Relaxed structures from a DFT study of SiCl adsorbed on Si-terminated IrSi(011) (axes b < a < c)

They can include metastable forms and reference structures, such as a clean host or a free molecule. Learned potentials proposed many of the starting structures, and made any amorphous part.

A slab (ClIr48Si49), relaxed in rev-vdW-DF2 with the first 48 atoms held:
98
Lattice="13.176 0 0 -5.5698 11.9409 0 0 0 25" pbc="T T F"
Si 6.923 2.416 6
Si -0.296 2.818 6
Si 2.237 5.401 6
Si 8.194 5.803 6
Si -2.449 8.386 6
Si 3.507 8.788 6
Si 6.04 11.371 6
Si -1.179 11.774 6
Ir 0.398 0.6 6.788
Ir 4.62 2.107 6.788
Ir 8.888 3.585 6.788
Ir -0.066 5.092 6.788
Ir 4.201 6.571 6.788
Ir 8.423 8.078 6.788
Ir -0.485 9.556 6.788
Ir 3.737 11.063 6.788
Ir 6.696 0.194 7.05
Ir 10.963 1.672 7.05
Ir 2.009 3.179 7.05
Ir 6.277 4.657 7.05
Ir -2.677 6.164 7.05
Ir 1.59 7.643 7.05
Ir 5.812 9.15 7.05
Ir -3.096 10.628 7.05
Si 2.703 0.961 7.837
Si 8.66 1.364 7.837
Si 11.193 3.947 7.837
Si 3.973 4.349 7.837
Si 6.506 6.932 7.837
Si -0.713 7.334 7.837
Si 1.82 9.917 7.837
Si 7.777 10.319 7.837
Si 12.434 0.724 8.916
Si 5.215 1.126 8.916
Si 7.747 3.709 8.916
Si 0.528 4.111 8.916
Si 3.061 6.694 8.916
Si 9.018 7.096 8.916
Si -1.625 9.68 8.916
Si 4.331 10.082 8.916
Ir 10.131 0.415 9.704
Ir 1.222 1.894 9.704
Ir 5.444 3.401 9.704
Ir 9.712 4.879 9.704
Ir 0.758 6.386 9.704
Ir 5.025 7.864 9.704
Ir -3.929 9.371 9.704
Ir 0.339 10.849 9.704
Ir 7.536 1.492 9.949
Ir -1.377 2.977 9.921
Ir 2.855 4.497 9.925
Ir 7.115 5.972 9.945
Ir -1.844 7.48 9.92
Ir 2.428 8.952 9.915
Ir 6.647 10.467 9.921
Ir 3.327 0.03 9.95
Si -1.169 5.261 10.746
Si 0.138 8.632 10.748
Si 2.653 11.213 10.744
Si 3.516 2.287 10.79
Si 9.5 2.659 10.783
Si 4.829 5.652 10.774
Si 7.313 8.258 10.76
Si -4.542 11.614 10.761
Si 6.2 2.555 11.738
Si 0.13 2.165 11.884
Si 8.605 5.127 11.918
Si 1.479 5.5 11.887
Si 3.946 8.16 11.882
Si -3.215 8.51 11.882
Si -0.728 11.142 11.89
Si 5.29 11.49 11.872
Ir 10.973 1.919 12.601
Ir 2.202 3.279 12.62
Ir -2.517 6.271 12.59
Ir 1.634 7.849 12.596
Ir 5.985 9.291 12.628
Ir -3.034 10.865 12.627
Ir 6.321 4.845 12.684
Ir 6.827 0.318 12.78
Ir -0.468 4.352 12.807
Ir 3.711 5.922 12.829
Ir 8.025 7.356 12.814
Ir -0.984 8.873 12.809
Ir 3.322 10.346 12.833
Ir 7.513 11.875 12.824
Ir 4.301 1.412 12.969
Ir 8.346 2.866 13.046
Si -0.253 6.638 13.401
Si 5.692 7.08 13.437
Si 8.25 9.637 13.423
Si 9.199 0.641 13.455
Si 1.893 1.088 13.454
Si 4.396 3.733 13.475
Si 10.371 4.087 13.474
Si 0.993 10.005 13.466
Si 6.349 2.125 14.279
Cl 6.245 2.071 16.349

A slab (ClIr48Si49), relaxed in rev-vdW-DF2 with the first 48 atoms held:
98
Lattice="13.176 0 0 -5.5698 11.9409 0 0 0 25" pbc="T T F"
Si 6.923 2.416 6
Si -0.296 2.818 6
Si 2.237 5.401 6
Si 8.194 5.803 6
Si -2.449 8.386 6
Si 3.507 8.788 6
Si 6.04 11.371 6
Si -1.179 11.774 6
Ir 0.398 0.6 6.788
Ir 4.62 2.107 6.788
Ir 8.888 3.585 6.788
Ir -0.066 5.092 6.788
Ir 4.201 6.571 6.788
Ir 8.423 8.078 6.788
Ir -0.485 9.556 6.788
Ir 3.737 11.063 6.788
Ir 6.696 0.194 7.05
Ir 10.963 1.672 7.05
Ir 2.009 3.179 7.05
Ir 6.277 4.657 7.05
Ir -2.677 6.164 7.05
Ir 1.59 7.643 7.05
Ir 5.812 9.15 7.05
Ir -3.096 10.628 7.05
Si 2.703 0.961 7.837
Si 8.66 1.364 7.837
Si 11.193 3.947 7.837
Si 3.973 4.349 7.837
Si 6.506 6.932 7.837
Si -0.713 7.334 7.837
Si 1.82 9.917 7.837
Si 7.777 10.319 7.837
Si 12.434 0.724 8.916
Si 5.215 1.126 8.916
Si 7.747 3.709 8.916
Si 0.528 4.111 8.916
Si 3.061 6.694 8.916
Si 9.018 7.096 8.916
Si -1.625 9.68 8.916
Si 4.331 10.082 8.916
Ir 10.131 0.415 9.704
Ir 1.222 1.894 9.704
Ir 5.444 3.401 9.704
Ir 9.712 4.879 9.704
Ir 0.758 6.386 9.704
Ir 5.025 7.864 9.704
Ir -3.929 9.371 9.704
Ir 0.339 10.849 9.704
Ir 7.515 1.495 9.91
Ir -1.374 2.979 9.893
Ir 2.837 4.488 9.918
Ir 7.118 5.971 9.918
Ir -1.851 7.475 9.918
Ir 2.43 8.951 9.917
Ir 6.65 10.463 9.927
Ir -2.26 11.933 9.917
Si 9.485 2.664 10.708
Si -1.179 5.259 10.736
Si 4.824 5.638 10.736
Si 0.135 8.626 10.743
Si 3.514 2.27 10.751
Si 7.307 8.245 10.762
Si 2.613 11.239 10.755
Si -4.571 11.62 10.764
Si 5.239 11.424 11.839
Si 0.153 2.122 11.861
Si 6.156 2.472 11.894
Si 8.608 5.093 11.888
Si 1.459 5.489 11.882
Si 3.923 8.102 11.877
Si -3.244 8.466 11.882
Si -0.771 11.107 11.889
Ir 11.051 1.834 12.485
Ir 6.858 0.267 12.631
Ir 2.161 3.268 12.608
Ir 6.31 4.817 12.566
Ir -2.533 6.242 12.597
Ir 1.603 7.824 12.592
Ir 5.965 9.231 12.62
Ir -3.127 10.833 12.562
Ir 4.19 1.343 12.816
Ir 8.41 2.804 12.796
Ir -0.482 4.322 12.781
Ir 3.696 5.854 12.796
Ir 8.005 7.302 12.818
Ir -1.015 8.856 12.789
Ir 3.323 10.283 12.766
Ir 7.456 11.823 13.076
Si 4.429 3.625 13.414
Si 10.357 4.006 13.396
Si -0.277 6.607 13.396
Si 5.67 7.008 13.422
Si 0.977 10.006 13.424
Si 1.871 1.069 13.472
Si 8.216 9.577 13.453
Si 9.124 0.591 13.648
Si 11.326 0.667 14.585
Cl 11.827 1.737 16.308

A slab (ClIr48Si49), relaxed in rev-vdW-DF2 with the first 48 atoms held:
98
Lattice="13.176 0 0 -5.5698 11.9409 0 0 0 25" pbc="T T F"
Si 6.923 2.416 6
Si -0.296 2.818 6
Si 2.237 5.401 6
Si 8.194 5.803 6
Si -2.449 8.386 6
Si 3.507 8.788 6
Si 6.04 11.371 6
Si -1.179 11.774 6
Ir 0.398 0.6 6.788
Ir 4.62 2.107 6.788
Ir 8.888 3.585 6.788
Ir -0.066 5.092 6.788
Ir 4.201 6.571 6.788
Ir 8.423 8.078 6.788
Ir -0.485 9.556 6.788
Ir 3.737 11.063 6.788
Ir 6.696 0.194 7.05
Ir 10.963 1.672 7.05
Ir 2.009 3.179 7.05
Ir 6.277 4.657 7.05
Ir -2.677 6.164 7.05
Ir 1.59 7.643 7.05
Ir 5.812 9.15 7.05
Ir -3.096 10.628 7.05
Si 2.703 0.961 7.837
Si 8.66 1.364 7.837
Si 11.193 3.947 7.837
Si 3.973 4.349 7.837
Si 6.506 6.932 7.837
Si -0.713 7.334 7.837
Si 1.82 9.917 7.837
Si 7.777 10.319 7.837
Si 12.434 0.724 8.916
Si 5.215 1.126 8.916
Si 7.747 3.709 8.916
Si 0.528 4.111 8.916
Si 3.061 6.694 8.916
Si 9.018 7.096 8.916
Si -1.625 9.68 8.916
Si 4.331 10.082 8.916
Ir 10.131 0.415 9.704
Ir 1.222 1.894 9.704
Ir 5.444 3.401 9.704
Ir 9.712 4.879 9.704
Ir 0.758 6.386 9.704
Ir 5.025 7.864 9.704
Ir -3.929 9.371 9.704
Ir 0.339 10.849 9.704
Ir 7.52 1.501 9.918
Ir -1.377 2.976 9.918
Ir 2.859 4.522 9.946
Ir 7.123 5.968 9.91
Ir -1.854 7.469 9.908
Ir 6.64 10.457 9.905
Ir -2.257 11.935 9.914
Ir 2.411 8.933 9.963
Si 3.519 2.275 10.739
Si 9.499 2.656 10.743
Si -1.186 5.265 10.736
Si 4.871 5.637 10.722
Si 0.116 8.617 10.735
Si -4.549 11.601 10.737
Si 7.331 8.241 10.753
Si 2.624 11.234 10.761
Si 3.911 8.088 11.824
Si 0.093 2.126 11.884
Si 6.132 2.511 11.892
Si 8.568 5.131 11.9
Si 1.394 5.53 11.869
Si -3.225 8.455 11.895
Si -0.756 11.088 11.879
Si 5.238 11.445 11.877
Ir 5.959 9.236 12.544
Ir 6.853 0.294 12.619
Ir 10.969 1.84 12.584
Ir 2.133 3.241 12.555
Ir 6.242 4.856 12.607
Ir -2.532 6.255 12.592
Ir -3.065 10.785 12.574
Ir 3.589 5.77 12.74
Ir 4.198 1.335 12.796
Ir 8.365 2.879 12.802
Ir -0.506 4.331 12.785
Ir 7.977 7.314 12.822
Ir -0.94 8.831 12.817
Ir 3.316 10.287 12.819
Ir 7.486 11.812 12.79
Ir 1.704 7.789 13.002
Si 9.106 0.628 13.434
Si 1.856 1.04 13.393
Si 10.338 4.037 13.411
Si 8.215 9.588 13.415
Si 4.398 3.606 13.45
Si -0.294 6.584 13.49
Si 0.976 10.052 13.456
Si 5.633 7.054 13.579
Si 3.448 7.352 14.58
Cl 2.952 6.639 16.478

A slab (ClIr48Si49), relaxed in rev-vdW-DF2 with the first 48 atoms held:
98
Lattice="13.176 0 0 -5.5698 11.9409 0 0 0 25" pbc="T T F"
Si 6.923 2.416 6
Si -0.296 2.818 6
Si 2.237 5.401 6
Si 8.194 5.803 6
Si -2.449 8.386 6
Si 3.507 8.788 6
Si 6.04 11.371 6
Si -1.179 11.774 6
Ir 0.398 0.6 6.788
Ir 4.62 2.107 6.788
Ir 8.888 3.585 6.788
Ir -0.066 5.092 6.788
Ir 4.201 6.571 6.788
Ir 8.423 8.078 6.788
Ir -0.485 9.556 6.788
Ir 3.737 11.063 6.788
Ir 6.696 0.194 7.05
Ir 10.963 1.672 7.05
Ir 2.009 3.179 7.05
Ir 6.277 4.657 7.05
Ir -2.677 6.164 7.05
Ir 1.59 7.643 7.05
Ir 5.812 9.15 7.05
Ir -3.096 10.628 7.05
Si 2.703 0.961 7.837
Si 8.66 1.364 7.837
Si 11.193 3.947 7.837
Si 3.973 4.349 7.837
Si 6.506 6.932 7.837
Si -0.713 7.334 7.837
Si 1.82 9.917 7.837
Si 7.777 10.319 7.837
Si 12.434 0.724 8.916
Si 5.215 1.126 8.916
Si 7.747 3.709 8.916
Si 0.528 4.111 8.916
Si 3.061 6.694 8.916
Si 9.018 7.096 8.916
Si -1.625 9.68 8.916
Si 4.331 10.082 8.916
Ir 10.131 0.415 9.704
Ir 1.222 1.894 9.704
Ir 5.444 3.401 9.704
Ir 9.712 4.879 9.704
Ir 0.758 6.386 9.704
Ir 5.025 7.864 9.704
Ir -3.929 9.371 9.704
Ir 0.339 10.849 9.704
Ir 3.315 0 9.919
Ir 7.521 1.502 9.915
Ir -1.372 2.978 9.915
Ir 2.85 4.501 9.93
Ir 7.111 5.962 9.91
Ir -1.851 7.469 9.905
Ir 6.645 10.462 9.913
Ir 2.414 8.942 9.971
Si 9.508 2.652 10.743
Si -1.167 5.261 10.734
Si 7.329 8.241 10.745
Si 0.113 8.632 10.725
Si -4.546 11.608 10.746
Si 3.51 2.28 10.758
Si 4.821 5.647 10.768
Si 2.625 11.243 10.754
Si 0.143 2.154 11.88
Si 6.146 2.518 11.879
Si 8.597 5.136 11.879
Si 1.494 5.53 11.869
Si 3.922 8.121 11.876
Si -3.196 8.493 11.88
Si -0.74 11.123 11.879
Si 5.272 11.47 11.881
Ir 6.867 0.323 12.626
Ir 11.004 1.87 12.59
Ir 2.177 3.302 12.613
Ir 6.288 4.857 12.601
Ir -2.52 6.268 12.579
Ir 5.985 9.249 12.582
Ir -3.042 10.82 12.599
Ir 4.207 1.359 12.822
Ir 8.386 2.896 12.804
Ir -0.471 4.347 12.79
Ir 8.033 7.333 12.813
Ir -0.94 8.864 12.817
Ir 3.331 10.323 12.799
Ir 7.514 11.85 12.81
Ir 1.675 7.816 12.881
Ir 3.717 5.874 13.036
Si 9.13 0.661 13.418
Si 1.879 1.075 13.43
Si 10.364 4.055 13.407
Si -0.31 6.608 13.414
Si 5.741 7.055 13.425
Si 8.245 9.619 13.408
Si 4.443 3.612 13.462
Si 0.988 10.083 13.453
Si 2.681 6.971 14.797
Cl 3.469 8.208 16.29

A slab (ClIr48Si49), relaxed in rev-vdW-DF2 with the first 48 atoms held:
98
Lattice="13.176 0 0 -5.5698 11.9409 0 0 0 25" pbc="T T F"
Si 6.923 2.416 6
Si -0.296 2.818 6
Si 2.237 5.401 6
Si 8.194 5.803 6
Si -2.449 8.386 6
Si 3.507 8.788 6
Si 6.04 11.371 6
Si -1.179 11.774 6
Ir 0.398 0.6 6.788
Ir 4.62 2.107 6.788
Ir 8.888 3.585 6.788
Ir -0.066 5.092 6.788
Ir 4.201 6.571 6.788
Ir 8.423 8.078 6.788
Ir -0.485 9.556 6.788
Ir 3.737 11.063 6.788
Ir 6.696 0.194 7.05
Ir 10.963 1.672 7.05
Ir 2.009 3.179 7.05
Ir 6.277 4.657 7.05
Ir -2.677 6.164 7.05
Ir 1.59 7.643 7.05
Ir 5.812 9.15 7.05
Ir -3.096 10.628 7.05
Si 2.703 0.961 7.837
Si 8.66 1.364 7.837
Si 11.193 3.947 7.837
Si 3.973 4.349 7.837
Si 6.506 6.932 7.837
Si -0.713 7.334 7.837
Si 1.82 9.917 7.837
Si 7.777 10.319 7.837
Si 12.434 0.724 8.916
Si 5.215 1.126 8.916
Si 7.747 3.709 8.916
Si 0.528 4.111 8.916
Si 3.061 6.694 8.916
Si 9.018 7.096 8.916
Si -1.625 9.68 8.916
Si 4.331 10.082 8.916
Ir 10.131 0.415 9.704
Ir 1.222 1.894 9.704
Ir 5.444 3.401 9.704
Ir 9.712 4.879 9.704
Ir 0.758 6.386 9.704
Ir 5.025 7.864 9.704
Ir -3.929 9.371 9.704
Ir 0.339 10.849 9.704
Ir 3.312 0.001 9.945
Ir 7.529 1.51 9.92
Ir -1.375 2.982 9.915
Ir 2.844 4.496 9.921
Ir -1.837 7.463 9.949
Ir 2.426 8.948 9.921
Ir 6.658 10.467 9.925
Ir 7.13 6.001 9.95
Si 9.511 2.662 10.749
Si -1.15 5.243 10.745
Si 2.634 11.232 10.747
Si 3.51 2.288 10.761
Si 4.831 5.643 10.761
Si 7.319 8.257 10.791
Si 0.127 8.629 10.783
Si -4.544 11.623 10.774
Si -3.171 8.527 11.739
Si 0.144 2.191 11.882
Si 6.159 2.541 11.882
Si 8.646 5.173 11.89
Si 1.489 5.521 11.872
Si 3.935 8.137 11.884
Si -0.767 11.1 11.918
Si 5.283 11.473 11.887
Ir 6.857 0.303 12.591
Ir 11.008 1.881 12.597
Ir 2.183 3.322 12.629
Ir 6.34 4.896 12.627
Ir 1.601 7.891 12.601
Ir 6.007 9.251 12.621
Ir -3.05 10.817 12.682
Ir 4.223 1.387 12.815
Ir 8.39 2.904 12.809
Ir -0.48 4.377 12.833
Ir 3.712 5.906 12.825
Ir -2.545 6.29 12.778
Ir 3.336 10.324 12.808
Ir 7.515 11.894 12.831
Ir 8.105 7.383 12.97
Ir -1.026 8.838 13.046
Si 9.121 0.669 13.402
Si 1.89 1.111 13.438
Si 4.448 3.669 13.423
Si 10.367 4.036 13.466
Si -0.173 6.613 13.454
Si 5.698 7.06 13.455
Si 8.201 9.705 13.476
Si 0.999 10.059 13.474
Si -3.022 8.096 14.279
Cl -3.12 8.031 16.349
